Relaxed structures: R-3m RbTmO2(10-14) on I-42d CuGaS2(110)

3 cells of RbTmO2(10-14) on 2 of CuGaS2(110), with [20-2-1] along [1-10]; the film is strained by +2.5% and −0.8% in the plane and −0.1% along its normal. The learned potential PET-MAD placed the film on the substrate, for up to three pairs of terminations. DFT then relaxed up to 6 Å on each side of the interface, with the rest of the substrate held and the rest of the film rigid, and the same atoms of each slab alone.

The interface (24 Cu, 24 Ga, 48 O, 24 Rb, 48 S and 24 Tm atoms), relaxed in r2SCAN+rVV10:
192
Lattice="4.3727 6.0972 0 -8.5019 6.0972 0 0 0 56" pbc="T T F"
S -3.189 2.337 6.874
S -5.254 8.434 6.874
S -7.486 5.406 7.198
S -1.048 5.406 7.198
Cu -1.369 3.237 7.727
Ga -5.573 6.471 7.719
Ga 0.864 6.471 7.719
Cu -3.434 9.334 7.727
Cu -6.149 8.968 8.895
Cu 0.289 8.968 8.895
S 0.088 2.283 9.106
S -4.242 5.25 9.073
S 2.195 5.25 9.073
Ga -2.126 6.092 9.071
Ga 4.312 6.092 9.071
S -1.976 8.38 9.106
S -3.174 2.287 10.939
Ga -1.013 3.061 10.95
Cu -5.294 6.093 10.935
Cu 1.143 6.093 10.935
S -5.239 8.384 10.939
Ga -3.078 9.158 10.95
S -7.455 5.346 10.957
S -1.018 5.346 10.957
Cu 0 0 12.826
S 0.029 2.285 12.827
Ga -4.251 3.049 12.826
Ga 2.186 3.049 12.826
S -4.22 5.337 12.824
S 2.218 5.337 12.824
Cu -2.065 6.097 12.826
S -2.035 8.382 12.827
S -3.187 2.288 14.703
Cu -1.032 3.049 14.701
S -1.003 5.334 14.7
Ga -5.283 6.097 14.701
Ga 1.154 6.097 14.701
S -5.252 8.385 14.703
Cu -3.097 9.146 14.701
S -3.067 11.431 14.7
Ga 0 0 16.577
S 0.031 2.288 16.576
Cu -4.251 3.049 16.577
Cu 2.186 3.049 16.577
S -4.221 5.334 16.579
S 2.216 5.334 16.579
Ga -2.065 6.097 16.577
S -2.033 8.385 16.576
Ga -1.032 3.049 18.453
S -7.438 5.337 18.455
S -1.001 5.337 18.455
Cu -5.283 6.097 18.453
Cu 1.154 6.097 18.453
S -5.254 8.382 18.451
S 1.183 8.382 18.451
Ga -3.097 9.146 18.453
Cu 0 0 20.329
S 0.029 2.285 20.331
Ga -4.251 3.049 20.329
Ga 2.186 3.049 20.329
S -4.22 5.337 20.327
S 2.218 5.337 20.327
Cu -2.065 6.097 20.329
S -2.035 8.382 20.331
S -3.187 2.288 22.206
Cu -1.032 3.049 22.205
S -1.003 5.334 22.203
Ga -5.283 6.097 22.205
Ga 1.154 6.097 22.205
S -5.252 8.385 22.206
Cu -3.097 9.146 22.205
S -3.067 11.431 22.203
S -4.181 5.295 24.046
S -0.016 2.283 24.075
Cu 2.142 3.041 24.094
S 2.215 5.338 24.091
Ga -8.499 6.095 24.065
Ga -2.047 6.122 24.076
S -2.021 8.401 24.089
Cu 0.164 9.091 24.186
Ga -1.22 3.005 25.914
S -7.385 5.342 25.912
S -0.958 5.292 25.929
Cu -5.202 6.016 25.93
S -5.204 8.326 25.899
Ga -3.059 9.152 26.003
Cu 1.281 5.964 26.13
S 1.067 8.296 26.16
Ga 1.884 3.51 27.059
Cu -2.433 6.176 27.325
Cu 4.068 6.264 27.337
S 0.049 2.357 27.708
S -4.36 5.311 27.871
S -2.152 8.328 27.902
S 2.241 5.381 28.155
Ga 0.008 9.194 28.179
O 0.325 8.753 29.923
Rb -1.23 3.834 30.306
Rb -6.868 7.789 30.444
Rb -4.086 5.876 30.808
O 3.125 6.912 30.807
O -2.56 10.946 30.786
Tm 0.968 6.688 30.897
Tm -2.079 8.844 30.882
Tm -4.742 10.923 30.977
O -1.327 6.67 31.133
O -4.207 8.658 31.137
O 1.454 4.582 31.16
O 0.876 6.782 33.043
O -1.942 8.799 33.037
O -4.809 10.805 33.113
Rb -0.695 1.56 33.318
Rb -3.496 3.583 33.277
Rb -6.414 5.611 33.35
Tm -1.385 6.587 33.329
Tm 1.417 4.516 33.356
Tm -4.252 8.609 33.371
O -0.826 4.41 33.618
O -3.644 6.434 33.616
O -6.475 8.461 33.622
O 1.405 4.539 35.603
O -1.429 6.571 35.603
O -4.263 8.603 35.603
Tm -0.836 4.351 35.862
Tm -3.67 6.383 35.862
Rb 1.353 7.398 35.862
Tm -6.504 8.416 35.862
Rb -1.481 9.43 35.862
Rb -4.315 11.463 35.862
O -0.245 2.128 36.121
O -3.079 4.16 36.121
O -5.913 6.193 36.121
O -0.897 4.32 38.118
O -3.731 6.352 38.118
O -6.565 8.384 38.118
Tm -0.305 2.1 38.377
Tm -3.139 4.132 38.377
Rb 1.884 5.147 38.377
Tm -5.973 6.165 38.377
Rb -0.95 7.179 38.377
Rb -3.784 9.211 38.377
O -2.547 1.909 38.636
O -5.381 3.942 38.636
O -8.215 5.974 38.636
O -0.366 2.068 40.633
O -3.2 4.101 40.633
O -6.034 6.133 40.633
Tm -2.608 1.881 40.892
Tm -5.442 3.913 40.892
Rb -0.418 4.928 40.892
Tm -8.276 5.946 40.892
Rb -3.252 6.96 40.892
Rb -6.086 8.993 40.892
O 2.357 5.755 41.151
O -0.478 7.788 41.151
O -3.311 9.82 41.151
O 1.704 7.947 43.148
O -1.13 9.979 43.148
O -3.964 12.012 43.148
Rb 0.113 2.676 43.407
Rb -2.721 4.709 43.407
Tm 2.296 5.727 43.407
Rb -5.555 6.741 43.407
Tm -0.538 7.759 43.407
Tm -3.372 9.792 43.407
O 0.054 5.536 43.666
O -2.78 7.569 43.666
O -5.614 9.601 43.666
O 2.282 5.68 45.719
O -0.552 7.712 45.719
O -3.386 9.744 45.719
Rb -2.223 2.392 46.013
Rb -5.057 4.424 46.013
Tm 0.03 5.535 46.009
Rb -7.891 6.456 46.013
Tm -2.804 7.567 46.009
Tm -5.638 9.599 46.009
O 0.551 3.267 46.225
O -2.283 5.3 46.225
O -5.117 7.332 46.225
O -0.052 5.42 48.282
O -2.886 7.452 48.282
O -5.72 9.485 48.282
Tm 0.458 3.137 48.398
Tm -2.376 5.169 48.398
Tm -5.21 7.202 48.398
O -1.762 3.036 48.673
O -4.596 5.069 48.673
O -7.43 7.101 48.673
Rb 2.673 6.226 48.985
Rb -0.161 8.259 48.985
Rb -2.995 10.291 48.985

The strained slab of R-3m RbTmO2(10-14) alone (48 O, 24 Rb and 24 Tm atoms), relaxed in r2SCAN+rVV10:
96
Lattice="4.3727 6.0972 0 -8.5019 6.0972 0 0 0 32" pbc="T T F"
Rb -1.238 3.8 6.846
Rb -4.072 5.832 6.849
Rb -6.906 7.864 6.845
O 3.151 6.928 7.102
O 0.317 8.961 7.103
O -2.517 10.993 7.103
Tm 0.956 6.86 7.38
Tm -1.877 8.893 7.38
Tm -4.711 10.925 7.38
O 1.491 4.614 7.476
O -1.343 6.646 7.476
O -4.177 8.678 7.476
O 0.866 6.735 9.488
O -1.968 8.768 9.488
O -4.802 10.8 9.488
Rb -0.707 1.543 9.708
Rb -3.541 3.575 9.708
Tm 1.412 4.503 9.71
Rb -6.375 5.607 9.708
Tm -1.422 6.535 9.71
Tm -4.256 8.568 9.71
O -0.824 4.377 9.97
O -3.658 6.409 9.97
O -6.492 8.442 9.97
O 1.391 4.505 11.971
O -1.444 6.538 11.971
O -4.277 8.57 11.971
Tm -0.851 4.318 12.23
Tm -3.685 6.35 12.23
Rb 1.338 7.365 12.23
Tm -6.519 8.383 12.23
Rb -1.496 9.397 12.23
Rb -4.33 11.43 12.23
O -0.26 2.095 12.489
O -3.094 4.127 12.489
O -5.928 6.16 12.489
O -0.912 4.287 14.486
O -3.746 6.319 14.486
O -6.58 8.351 14.486
Tm -0.32 2.067 14.745
Tm -3.154 4.099 14.745
Rb 1.869 5.113 14.745
Tm -5.988 6.131 14.745
Rb -0.965 7.146 14.745
Rb -3.799 9.178 14.745
O -2.562 1.876 15.004
O -5.396 3.908 15.004
O -8.23 5.941 15.004
O -0.381 2.035 17.001
O -3.215 4.068 17.001
O -6.049 6.1 17.001
Rb -0.433 4.895 17.26
Rb -3.267 6.927 17.26
Tm 1.75 7.945 17.26
Rb -6.101 8.959 17.26
Tm -1.084 9.977 17.26
Tm -3.918 12.01 17.26
O 2.342 5.722 17.519
O -0.492 7.754 17.519
O -3.326 9.787 17.519
O 1.689 7.914 19.516
O -1.145 9.946 19.516
O -3.979 11.979 19.516
Rb 0.098 2.643 19.775
Rb -2.736 4.676 19.775
Tm 2.281 5.694 19.775
Rb -5.57 6.708 19.775
Tm -0.553 7.726 19.775
Tm -3.386 9.759 19.775
O 0.039 5.503 20.034
O -2.795 7.536 20.034
O -5.629 9.568 20.034
O 2.267 5.646 22.087
O -0.567 7.679 22.087
O -3.401 9.711 22.087
Rb -2.238 2.358 22.38
Rb -5.072 4.391 22.38
Tm 0.015 5.501 22.377
Rb -7.906 6.423 22.38
Tm -2.819 7.534 22.377
Tm -5.653 9.566 22.377
O 0.536 3.234 22.593
O -2.298 5.266 22.593
O -5.132 7.299 22.593
O -0.067 5.387 24.65
O -2.901 7.419 24.65
O -5.735 9.451 24.65
Tm 0.443 3.104 24.765
Tm -2.391 5.136 24.765
Tm -5.225 7.168 24.765
O -1.777 3.003 25.041
O -4.611 5.036 25.041
O -7.445 7.068 25.041
Rb 2.658 6.193 25.353
Rb -0.176 8.226 25.353
Rb -3.01 10.258 25.353
